Relaxed structures: Fm-3m BaS(100) on I41/amd ZrSiO4(110)

4 cells of BaS(100) on 3 of ZrSiO4(110), with [01-1] along [1-10]; the film is strained by +3.4% and −0.5% in the plane and −0.3% along its normal. The learned potential PET-MAD placed the film on the substrate, for up to three pairs of terminations. DFT then relaxed up to 6 Å on each side of the interface, with the rest of the substrate held and the rest of the film rigid, and the same atoms of each slab alone.

The interface (24 Ba, 96 O, 24 S, 24 Si and 24 Zr atoms), relaxed in r2SCAN+rVV10:
192
Lattice="-7.8639 5.0422 0 -0.9175 -10.0844 0 0 0 50.4" pbc="T T F"
O -2.27 -8.991 6.73
O -1.866 -6.146 6.716
O -4.586 -3.949 6.73
O -4.182 -1.104 6.716
O -6.901 1.093 6.73
O -6.497 3.938 6.716
Si -2.075 -7.565 7.518
Si -4.39 -2.522 7.518
Si -6.706 2.52 7.518
Zr -6.01 -5.044 7.761
Zr -0.462 -5.044 7.761
Zr -2.777 -0.002 7.761
O -3.428 -7.848 8.461
O -0.733 -7.268 8.475
O -5.744 -2.806 8.461
O -3.048 -2.226 8.475
O -8.059 2.237 8.461
O -5.364 2.816 8.475
O -4.563 -5.456 9.17
O -7.46 -4.624 9.161
O -1.912 -4.624 9.161
O -6.878 -0.414 9.17
O -1.33 -0.414 9.17
O -4.227 0.418 9.161
Si -3.234 -5.042 10.018
Zr -7.165 -2.52 9.99
Zr -1.617 -2.52 9.99
Si -5.55 0.001 10.018
Si -0.001 0.001 10.018
Zr -3.932 2.522 9.99
O -1.053 -8.723 10.878
O -3.094 -6.405 10.873
O -3.369 -3.68 10.878
O -5.409 -1.363 10.873
O -5.684 1.362 10.878
O -7.724 3.679 10.873
O -5.868 -6.407 11.472
O -6.145 -3.678 11.47
O -0.597 -3.678 11.47
O -8.183 -1.365 11.472
O -2.635 -1.365 11.472
O -2.912 1.364 11.47
Zr -2.075 -7.563 12.338
Si -6.007 -5.042 12.338
Si -0.459 -5.042 12.338
Zr -4.391 -2.521 12.338
Si -2.774 0 12.338
Zr -6.706 2.521 12.338
O -7.311 -5.481 13.199
O -1.763 -5.481 13.199
O -4.703 -4.604 13.199
O -4.078 -0.438 13.199
O -7.018 0.438 13.199
O -1.47 0.438 13.199
O -3.545 -7.125 13.812
O -8.469 -2.959 13.812
O -2.921 -2.96 13.812
O -5.861 -2.083 13.812
O -0.312 -2.083 13.812
O -5.236 2.083 13.812
Zr -3.233 -5.042 14.673
Si -7.165 -2.521 14.673
Si -1.616 -2.521 14.673
Zr -5.548 0 14.673
Zr 0 0 14.673
Si -3.932 2.521 14.673
O -4.995 -6.195 15.535
O -7.019 -3.889 15.535
O -1.471 -3.889 15.535
O -7.311 -1.153 15.535
O -1.762 -1.153 15.535
O -3.786 1.153 15.535
O -1.929 -8.932 16.147
O -2.221 -6.195 16.147
O -4.245 -3.889 16.147
O -4.537 -1.153 16.147
O -6.56 1.153 16.147
O -6.852 3.889 16.147
Si -2.075 -7.563 17.009
Zr -6.007 -5.042 17.009
Zr -0.459 -5.042 17.009
Si -4.391 -2.521 17.009
Zr -2.774 0 17.009
Si -6.706 2.521 17.009
O -3.38 -8.002 17.87
O -0.771 -7.125 17.87
O -5.695 -2.959 17.87
O -3.086 -2.083 17.87
O -8.01 2.083 17.87
O -5.402 2.959 17.87
O -4.537 -5.481 18.483
O -7.477 -4.604 18.483
O -1.929 -4.604 18.483
O -6.853 -0.438 18.483
O -1.304 -0.438 18.483
O -4.244 0.438 18.483
Si -3.233 -5.042 19.344
Zr -7.165 -2.521 19.344
Zr -1.616 -2.521 19.344
Si -5.548 0 19.344
Si 0 0 19.344
Zr -3.932 2.521 19.344
O -1.056 -8.718 20.209
O -3.086 -6.406 20.209
O -3.372 -3.678 20.215
O -5.409 -1.364 20.215
O -5.695 1.364 20.209
O -7.725 3.676 20.209
O -5.851 -6.407 20.8
O -6.141 -3.681 20.81
O -0.596 -3.686 20.813
O -8.185 -1.356 20.814
O -2.64 -1.36 20.809
O -2.93 1.366 20.802
Zr -2.067 -7.553 21.681
Si -5.989 -5.047 21.659
Si -0.459 -5.042 21.685
Zr -4.39 -2.521 21.706
Si -2.791 0.005 21.659
Zr -6.714 2.511 21.68
O -7.318 -5.481 22.496
O -1.78 -5.45 22.546
O -4.676 -4.626 22.529
O -4.105 -0.418 22.53
O -7.001 0.408 22.547
O -1.463 0.438 22.497
O -3.503 -7.234 23.172
O -8.494 -2.817 23.188
O -2.953 -2.815 23.218
O -5.827 -2.227 23.217
O -0.285 -2.226 23.189
O -5.271 2.19 23.163
Zr 0.001 0 23.872
Zr -3.241 -5.058 23.968
Zr -5.54 0.014 23.967
Si -3.931 2.521 24.082
Si -7.168 -2.544 24.164
Si -1.612 -2.5 24.165
O -4.715 -6.172 24.925
O -7.392 -3.978 24.946
O -1.384 -1.066 24.948
O -4.07 1.13 24.927
O -1.839 -3.901 25.004
O -6.941 -1.144 25.005
S -1.735 -6.975 27.522
S -7.042 1.905 27.537
Ba -3.929 2.507 27.632
Ba -7.86 5.028 27.723
S -5.514 -4.367 27.801
Ba -2.384 -3.756 27.784
Ba -6.389 -1.316 27.783
S -3.261 -0.703 27.798
Ba -1.695 -6.953 30.833
Ba -7.077 1.881 30.833
S -3.926 2.506 30.839
S -7.859 5.028 30.813
Ba -5.578 -4.429 30.87
S -2.369 -3.808 30.888
S -6.403 -1.264 30.888
Ba -3.193 -0.642 30.869
S -1.666 -6.948 34.04
S -5.598 -4.426 34.04
Ba -2.42 -3.796 34.04
Ba -6.352 -1.275 34.04
S -3.173 -0.645 34.04
S -7.105 1.876 34.04
Ba -3.927 2.506 34.04
Ba -7.859 5.028 34.04
Ba -1.666 -6.948 37.225
Ba -5.598 -4.426 37.225
S -2.42 -3.796 37.225
S -6.352 -1.275 37.225
Ba -3.173 -0.645 37.225
Ba -7.105 1.876 37.225
S -3.927 2.506 37.225
S -7.859 5.028 37.225
S -1.667 -6.946 40.425
S -5.599 -4.425 40.425
Ba -2.416 -3.794 40.418
Ba -6.348 -1.273 40.418
S -3.174 -0.644 40.425
S -7.106 1.878 40.425
Ba -3.923 2.509 40.418
Ba -7.855 5.03 40.418
Ba -1.666 -6.953 43.531
Ba -5.598 -4.432 43.531
S -2.421 -3.802 43.535
S -6.353 -1.281 43.535
Ba -3.173 -0.65 43.531
Ba -7.105 1.871 43.531
S -3.928 2.501 43.535
S -7.86 5.022 43.535

The strained slab of Fm-3m BaS(100) alone (24 Ba and 24 S atoms), relaxed in r2SCAN+rVV10:
48
Lattice="-7.8639 5.0422 0 -0.9175 -10.0844 0 0 0 30.24" pbc="T T F"
S -1.661 -6.952 7.217
S -5.594 -4.431 7.214
Ba -2.413 -3.8 7.218
Ba -6.345 -1.28 7.217
S -3.169 -0.648 7.217
S -7.101 1.873 7.218
Ba -3.922 2.502 7.218
Ba -7.853 5.024 7.216
Ba -1.66 -6.949 10.333
Ba -5.593 -4.428 10.333
S -2.416 -3.796 10.328
S -6.348 -1.275 10.327
Ba -3.169 -0.646 10.334
Ba -7.1 1.877 10.335
S -3.922 2.509 10.329
S -7.857 5.029 10.328
S -1.662 -6.947 13.532
S -5.594 -4.426 13.532
Ba -2.415 -3.796 13.532
Ba -6.347 -1.275 13.532
S -3.169 -0.645 13.532
S -7.101 1.876 13.532
Ba -3.923 2.507 13.532
Ba -7.855 5.028 13.532
Ba -1.662 -6.947 16.717
Ba -5.594 -4.426 16.717
S -2.415 -3.796 16.717
S -6.347 -1.275 16.717
Ba -3.169 -0.645 16.717
Ba -7.101 1.876 16.717
S -3.923 2.507 16.717
S -7.855 5.028 16.717
S -1.663 -6.946 19.917
S -5.595 -4.425 19.917
Ba -2.412 -3.794 19.91
Ba -6.343 -1.273 19.91
S -3.17 -0.644 19.917
S -7.102 1.878 19.917
Ba -3.919 2.509 19.91
Ba -7.851 5.03 19.91
Ba -1.662 -6.953 23.022
Ba -5.593 -4.432 23.022
S -2.417 -3.802 23.026
S -6.348 -1.281 23.026
Ba -3.169 -0.65 23.022
Ba -7.101 1.871 23.022
S -3.924 2.501 23.026
S -7.856 5.022 23.026
